SrCuF3 (P2/m)

This crystal was modelled from CaCuF3 (P2/m; itself a randomly generated crystal) by replacing Ca by Sr.

Structure relaxed by PBE in the program GPAW. Also run on that structure: the hybrid HSE06+D3(BJ) (VASP) and mBJ (VASP). Relaxed separately: the machine-learned potential PET-MAD-S 1.6.

Computing times, on virtual CPUs of a shared server
Method | k-points | One run
PBE (GPAW) | 7×7×5 | 5.1 min on 2 CPUs
mBJ (VASP) | 7×7×5 | not given
HSE06+D3(BJ) (VASP) | 4×4×3 | not given
PET-MAD-S 1.6 | n/a | under 1 s on 1 CPU
One run is the wall time to compute the 5-atom cell from scratch, at fixed geometry with those k-points, plus any analysis of its bands, orbitals and charges, which differs between methods.

A machine-learned potential finds that this structure, once disturbed, distorts and gains at least 76 meV per atom.

{"space_group": "P2/m (No. 10)", "abc_angstrom": [4.672, 3.987, 6.071], "angles": [90, 107.88, 90], "sites": [["F", "1d", 0.5, 0, 0], ["F", "2n", 0.1395, 0.5, 0.2633], ["Sr", "1a", 0, 0, 0], ["Cu", "1h", 0.5, 0.5, 0.5]]}

Sr has 6 F at 2.34 to 2.51 Å.

At 0 K, PBE finds no imaginary vibration at the zone centre, though PET-MAD-S 1.6 finds it unstable, with imaginary vibration at the zone centre (down to 44i cm⁻¹).

Property | Method and value
Band gap (eV) | PBE gives 2.36, HSE06+D3(BJ) gives 4.00, mBJ gives 2.99
Formation energy (eV/atom) | PBE gives −2.623, PET-MAD-S 1.6 gives −2.858
Volume per atom (Å³) | PBE gives 21.52, PET-MAD-S 1.6 gives 19.32
Harmonic-mean electron mass (m_e) | PBE gives 0.958, mBJ gives 1.070
Highest TO phonon at Γ (cm⁻¹) | PBE gives 547, PET-MAD-S 1.6 gives 571

In PBE the gap is indirect; the valence edge is mainly Cu d; the conduction edge is mainly Cu d.